Relaxed crystal structures

Ag15CuCd8Ge8OSe31 (P1), relaxed in HSEsol:
{"group": "P1", "cell": {"a": 11.633, "b": 11.556, "c": 11.926, "alpha": 90.3, "beta": 90.49, "gamma": 90.24}, "sites": [["Cu", "1a", 0.4424, 0.2708, 0.299], ["Ge", "1a", 0.4869, 0.4814, 0.4911], ["Ag", "1a", 1.0046, 0.2505, 0.257], ["Ag", "1a", 0.003, 0.7505, 0.2637], ["Ag", "1a", 0.5039, 0.7515, 0.2531], ["Ag", "1a", 0.2589, 0.0033, 0.2367], ["Ag", "1a", 0.7465, 0.0229, 0.2585], ["Ag", "1a", 0.274, 0.4772, 0.2657], ["Ag", "1a", 0.7473, 0.4943, 0.2314], ["Ag", "1a", 0.0055, 0.2492, 0.7623], ["Ag", "1a", -0.0049, 0.7487, 0.7536], ["Ag", "1a", 0.4983, 0.2452, 0.7594], ["Ag", "1a", 0.4962, 0.7516, 0.7476], ["Ag", "1a", 0.2557, -0.0061, 0.7492], ["Ag", "1a", 0.7499, 0.0012, 0.74], ["Ag", "1a", 0.2496, 0.4994, 0.7473], ["Ag", "1a", 0.744, 0.501, 0.7416], ["Cd", "1a", 0.0011, -0.0021, 0.0016], ["Cd", "1a", 0.5023, 1.008, 0.0171], ["Cd", "1a", -0.0005, 0.5029, 0.001], ["Cd", "1a", 0.5061, 0.497, 0.0074], ["Cd", "1a", 0.2599, 0.2627, 0.4917], ["Cd", "1a", 0.7444, 0.2477, 0.4941], ["Cd", "1a", 0.2454, 0.7479, 0.4992], ["Cd", "1a", 0.7396, 0.7415, 0.4896], ["Ge", "1a", 0.0005, 0.0028, 0.4997], ["Ge", "1a", 0.4941, 0.0033, 0.495], ["Ge", "1a", -0.0018, 0.4964, 0.4977], ["Ge", "1a", 0.252, 0.2557, 0.0085], ["Ge", "1a", 0.7493, 0.2511, 0.0016], ["Ge", "1a", 0.2527, 0.747, 0.0043], ["Ge", "1a", 0.7481, 0.752, 0.0011], ["O", "1a", 0.3949, 0.3877, 0.4115], ["Se", "1a", 0.5888, 0.1309, 0.3702], ["Se", "1a", 0.3763, 0.1612, 0.1388], ["Se", "1a", 0.6245, 0.3448, 0.1257], ["Se", "1a", 0.1217, 0.1111, 0.3808], ["Se", "1a", 0.1204, 0.6008, 0.3775], ["Se", "1a", 0.6048, 0.5944, 0.3738], ["Se", "1a", 0.3804, 0.8837, 0.3796], ["Se", "1a", 0.8795, 0.3866, 0.3777], ["Se", "1a", 0.8792, 0.8907, 0.381], ["Se", "1a", 0.1134, 0.3807, 0.6151], ["Se", "1a", 0.1105, 0.8839, 0.6193], ["Se", "1a", 0.6056, 0.3776, 0.6158], ["Se", "1a", 0.6105, 0.8857, 0.6097], ["Se", "1a", 0.3823, 0.1175, 0.6154], ["Se", "1a", 0.3846, 0.6076, 0.6108], ["Se", "1a", 0.8878, 0.1209, 0.6163], ["Se", "1a", 0.8841, 0.6149, 0.6126], ["Se", "1a", 0.3629, 0.3667, 0.885], ["Se", "1a", 0.3696, 0.8668, 0.8921], ["Se", "1a", 0.86, 0.368, 0.8809], ["Se", "1a", 0.8597, 0.8666, 0.8809], ["Se", "1a", 0.145, 0.1318, 0.8893], ["Se", "1a", 0.1376, 0.6359, 0.881], ["Se", "1a", 0.6379, 0.1293, 0.8841], ["Se", "1a", 0.6334, 0.635, 0.8823], ["Se", "1a", 0.3652, 0.6309, 0.1247], ["Se", "1a", 0.869, 0.1389, 0.1177], ["Se", "1a", 0.8663, 0.6409, 0.1199], ["Se", "1a", 0.1368, 0.3701, 0.1244], ["Se", "1a", 0.1355, 0.8601, 0.1215], ["Se", "1a", 0.6416, 0.867, 0.1266]]}

Ag15MgCd8AlGe7Se32 (P1), relaxed in HSEsol:
{"group": "P1", "cell": {"a": 11.723, "b": 11.79, "c": 11.926, "alpha": 89.88, "beta": 89.98, "gamma": 90.02}, "sites": [["Al", "1a", 0.4937, 0.2447, 0.249], ["Mg", "1a", 0.5053, 0.498, 0.4991], ["Ag", "1a", 0.9982, 0.2513, 0.2578], ["Ag", "1a", -0.0001, 0.7473, 0.2562], ["Ag", "1a", 0.4998, 0.7546, 0.2567], ["Ag", "1a", 0.2499, 0.998, 0.2461], ["Ag", "1a", 0.7513, 0.002, 0.2508], ["Ag", "1a", 0.2488, 0.4979, 0.2456], ["Ag", "1a", 0.7438, 0.5047, 0.2448], ["Ag", "1a", 0.9963, 0.2548, 0.7626], ["Ag", "1a", 0.0021, 0.7478, 0.754], ["Ag", "1a", 0.5021, 0.2486, 0.7569], ["Ag", "1a", 0.5004, 0.754, 0.7445], ["Ag", "1a", 0.2515, 0.0017, 0.7472], ["Ag", "1a", 0.7493, 0.0026, 0.7451], ["Ag", "1a", 0.249, 0.4989, 0.7439], ["Ag", "1a", 0.7463, 0.5005, 0.7405], ["Cd", "1a", 0.0004, 0.998, 0.9979], ["Cd", "1a", 0.5066, 0.9869, 0.0015], ["Cd", "1a", -0.0006, 0.4999, -0.0006], ["Cd", "1a", 0.496, 0.5102, 0.0006], ["Cd", "1a", 0.2468, 0.2473, 0.492], ["Cd", "1a", 0.7607, 0.2606, 0.5071], ["Cd", "1a", 0.2509, 0.7475, 0.5122], ["Cd", "1a", 0.7507, 0.7472, 0.4927], ["Ge", "1a", 0.0005, 0.0003, 0.5017], ["Ge", "1a", 0.4916, 0.0032, 0.4971], ["Ge", "1a", 0.0032, 0.5007, 0.4999], ["Ge", "1a", 0.2516, 0.2574, 0.0015], ["Ge", "1a", 0.7481, 0.2408, 0.005], ["Ge", "1a", 0.2489, 0.7507, 0.0007], ["Ge", "1a", 0.7525, 0.7488, 0.9989], ["Se", "1a", 0.3861, 0.3677, 0.3609], ["Se", "1a", 0.6067, 0.1222, 0.3699], ["Se", "1a", 0.3725, 0.1369, 0.1224], ["Se", "1a", 0.6256, 0.3539, 0.1296], ["Se", "1a", 0.1129, 0.1098, 0.3788], ["Se", "1a", 0.1202, 0.613, 0.3832], ["Se", "1a", 0.6212, 0.6222, 0.3751], ["Se", "1a", 0.3798, 0.8875, 0.3831], ["Se", "1a", 0.8867, 0.3937, 0.3781], ["Se", "1a", 0.8864, 0.8891, 0.3827], ["Se", "1a", 0.1132, 0.3799, 0.6165], ["Se", "1a", 0.112, 0.8875, 0.6211], ["Se", "1a", 0.6195, 0.3712, 0.6239], ["Se", "1a", 0.6139, 0.8942, 0.6095], ["Se", "1a", 0.385, 0.1198, 0.6168], ["Se", "1a", 0.3826, 0.6181, 0.6238], ["Se", "1a", 0.8902, 0.1171, 0.6192], ["Se", "1a", 0.8904, 0.615, 0.6179], ["Se", "1a", 0.366, 0.3679, 0.8835], ["Se", "1a", 0.363, 0.8661, 0.8832], ["Se", "1a", 0.8522, 0.3659, 0.8905], ["Se", "1a", 0.8627, 0.8654, 0.8787], ["Se", "1a", 0.1425, 0.1373, 0.8859], ["Se", "1a", 0.1383, 0.6335, 0.8836], ["Se", "1a", 0.6351, 0.1295, 0.8869], ["Se", "1a", 0.637, 0.6368, 0.8802], ["Se", "1a", 0.3635, 0.6421, 0.1229], ["Se", "1a", 0.8685, 0.1349, 0.1213], ["Se", "1a", 0.8669, 0.6358, 0.1171], ["Se", "1a", 0.132, 0.3616, 0.1188], ["Se", "1a", 0.1332, 0.8632, 0.1189], ["Se", "1a", 0.6416, 0.86, 0.1215]]}

SrAg15CuCd7Ge8Se32 (P1), relaxed in HSEsol:
{"group": "P1", "cell": {"a": 11.827, "b": 11.802, "c": 11.764, "alpha": 89.95, "beta": 90.16, "gamma": 89.56}, "sites": [["Cu", "1a", 0.5064, 0.2445, 0.2519], ["Ge", "1a", 0.5104, 0.5046, 0.4908], ["Ag", "1a", 0.9932, 0.2605, 0.2569], ["Ag", "1a", -0.003, 0.7548, 0.2461], ["Ag", "1a", 0.5054, 0.7455, 0.2435], ["Ag", "1a", 0.2676, -0.0049, 0.2489], ["Ag", "1a", 0.7526, 0.0005, 0.2506], ["Ag", "1a", 0.2414, 0.5055, 0.2588], ["Ag", "1a", 0.7434, 0.5044, 0.2411], ["Ag", "1a", 0.0045, 0.249, 0.7565], ["Ag", "1a", 0.0073, 0.7556, 0.7511], ["Ag", "1a", 0.4922, 0.2476, 0.7483], ["Ag", "1a", 0.4948, 0.7456, 0.7441], ["Ag", "1a", 0.2562, 0.0077, 0.7487], ["Ag", "1a", 0.7581, 0.0105, 0.7499], ["Ag", "1a", 0.2504, 0.4927, 0.7468], ["Ag", "1a", 0.7419, 0.4942, 0.7516], ["Cd", "1a", 0, -0.0011, 0.0061], ["Cd", "1a", 0.4999, 1.0009, 0.001], ["Cd", "1a", 0.0009, 0.5, -0.0026], ["Cd", "1a", 0.5023, 0.4994, 0.0099], ["Sr", "1a", 0.2436, 0.2564, 0.4444], ["Cd", "1a", 0.748, 0.2489, 0.4957], ["Cd", "1a", 0.2497, 0.751, 0.5025], ["Cd", "1a", 0.7474, 0.7522, 0.5191], ["Ge", "1a", -0.0077, -0.0084, 0.4939], ["Ge", "1a", 0.5019, 0.0006, 0.5002], ["Ge", "1a", -0.0067, 0.505, 0.5078], ["Ge", "1a", 0.2536, 0.2516, 0.0075], ["Ge", "1a", 0.7477, 0.2487, 0.0025], ["Ge", "1a", 0.2511, 0.7499, -0.0012], ["Ge", "1a", 0.7499, 0.7507, -0.0035], ["Se", "1a", 0.4197, 0.4059, 0.3438], ["Se", "1a", 0.6088, 0.1168, 0.3743], ["Se", "1a", 0.3743, 0.1443, 0.1305], ["Se", "1a", 0.631, 0.3538, 0.1283], ["Se", "1a", 0.0887, 0.0834, 0.3482], ["Se", "1a", 0.1068, 0.6182, 0.3874], ["Se", "1a", 0.6262, 0.625, 0.3854], ["Se", "1a", 0.3932, 0.8794, 0.3845], ["Se", "1a", 0.8799, 0.3952, 0.3843], ["Se", "1a", 0.874, 0.8746, 0.3864], ["Se", "1a", 0.1085, 0.3862, 0.6174], ["Se", "1a", 0.1157, 0.8917, 0.6177], ["Se", "1a", 0.6108, 0.3828, 0.6152], ["Se", "1a", 0.6128, 0.8937, 0.6286], ["Se", "1a", 0.3836, 0.1174, 0.6081], ["Se", "1a", 0.3861, 0.6064, 0.6121], ["Se", "1a", 0.891, 0.1179, 0.6129], ["Se", "1a", 0.8841, 0.6151, 0.6329], ["Se", "1a", 0.3653, 0.3648, 0.8878], ["Se", "1a", 0.3644, 0.8648, 0.881], ["Se", "1a", 0.8618, 0.3619, 0.8839], ["Se", "1a", 0.8651, 0.8658, 0.8812], ["Se", "1a", 0.1413, 0.1353, 0.8903], ["Se", "1a", 0.1401, 0.6339, 0.8798], ["Se", "1a", 0.6338, 0.1379, 0.8814], ["Se", "1a", 0.6323, 0.6355, 0.8832], ["Se", "1a", 0.3605, 0.6352, 0.1217], ["Se", "1a", 0.8651, 0.1381, 0.1212], ["Se", "1a", 0.8647, 0.6364, 0.1151], ["Se", "1a", 0.136, 0.3648, 0.1247], ["Se", "1a", 0.1409, 0.8642, 0.1207], ["Se", "1a", 0.6386, 0.8651, 0.1172]]}

Ag15CuCd8Ge8Se32 (P1), relaxed in HSEsol:
{"group": "P1", "cell": {"a": 11.659, "b": 11.667, "c": 12.011, "alpha": 90.01, "beta": 89.96, "gamma": 90}, "sites": [["Cd", "1a", 0.495, 0.252, 0.253], ["Cu", "1a", 0.2457, 0.2481, 0.4965], ["Ag", "1a", 0.0033, 0.244, 0.2534], ["Ag", "1a", -0.0018, 0.7508, 0.2493], ["Ag", "1a", 0.4992, 0.7477, 0.2483], ["Ag", "1a", 0.2403, -0.0013, 0.2539], ["Ag", "1a", 0.7538, -0.0024, 0.2464], ["Ag", "1a", 0.2508, 0.4976, 0.2507], ["Ag", "1a", 0.7497, 0.5025, 0.2496], ["Ag", "1a", 0.0045, 0.2566, 0.7471], ["Ag", "1a", -0.0006, 0.7489, 0.7468], ["Ag", "1a", 0.4934, 0.2419, 0.7438], ["Ag", "1a", 0.4976, 0.7493, 0.7432], ["Ag", "1a", 0.256, 0.0049, 0.7435], ["Ag", "1a", 0.7476, 0.0007, 0.7465], ["Ag", "1a", 0.2425, 0.4923, 0.7445], ["Ag", "1a", 0.7484, 0.4979, 0.7456], ["Cd", "1a", -0.0002, 0.0001, -0.0046], ["Cd", "1a", 0.5002, 0.9952, 0.9982], ["Cd", "1a", 0.0002, 0.4991, -0.0021], ["Cd", "1a", 0.4966, 0.5041, 0.9955], ["Cd", "1a", 0.7553, 0.2516, 0.4994], ["Cd", "1a", 0.249, 0.7499, 0.4989], ["Cd", "1a", 0.7506, 0.7494, 0.4998], ["Ge", "1a", 0.0033, 0.0033, 0.4985], ["Ge", "1a", 0.4924, 0.003, 0.4987], ["Ge", "1a", 0.0039, 0.4961, 0.4989], ["Ge", "1a", 0.4984, 0.4957, 0.4976], ["Ge", "1a", 0.2493, 0.2525, 0.9982], ["Ge", "1a", 0.7488, 0.2466, -0.0021], ["Ge", "1a", 0.2483, 0.7498, -0.0031], ["Ge", "1a", 0.7498, 0.7492, -0.0032], ["Se", "1a", 0.3751, 0.3786, 0.3888], ["Se", "1a", 0.6163, 0.1127, 0.3792], ["Se", "1a", 0.3612, 0.1325, 0.1179], ["Se", "1a", 0.634, 0.3655, 0.1166], ["Se", "1a", 0.1206, 0.1206, 0.3895], ["Se", "1a", 0.1136, 0.6143, 0.3796], ["Se", "1a", 0.6121, 0.6126, 0.3815], ["Se", "1a", 0.3851, 0.8851, 0.3784], ["Se", "1a", 0.8869, 0.3868, 0.3779], ["Se", "1a", 0.8866, 0.8873, 0.3827], ["Se", "1a", 0.1214, 0.376, 0.6048], ["Se", "1a", 0.1144, 0.8867, 0.6179], ["Se", "1a", 0.6122, 0.3819, 0.6161], ["Se", "1a", 0.6107, 0.8891, 0.6138], ["Se", "1a", 0.3754, 0.1236, 0.6034], ["Se", "1a", 0.3837, 0.6093, 0.6156], ["Se", "1a", 0.8872, 0.1148, 0.6187], ["Se", "1a", 0.8871, 0.6108, 0.6159], ["Se", "1a", 0.3647, 0.3634, 0.8796], ["Se", "1a", 0.3629, 0.8638, 0.8785], ["Se", "1a", 0.8612, 0.3631, 0.8811], ["Se", "1a", 0.8625, 0.864, 0.8783], ["Se", "1a", 0.1383, 0.1366, 0.88], ["Se", "1a", 0.136, 0.6343, 0.8785], ["Se", "1a", 0.6323, 0.1351, 0.8806], ["Se", "1a", 0.6351, 0.6363, 0.8778], ["Se", "1a", 0.3613, 0.636, 0.1166], ["Se", "1a", 0.865, 0.1365, 0.1162], ["Se", "1a", 0.8637, 0.6355, 0.1153], ["Se", "1a", 0.1348, 0.363, 0.1178], ["Se", "1a", 0.134, 0.8641, 0.1149], ["Se", "1a", 0.6363, 0.8617, 0.1171]]}
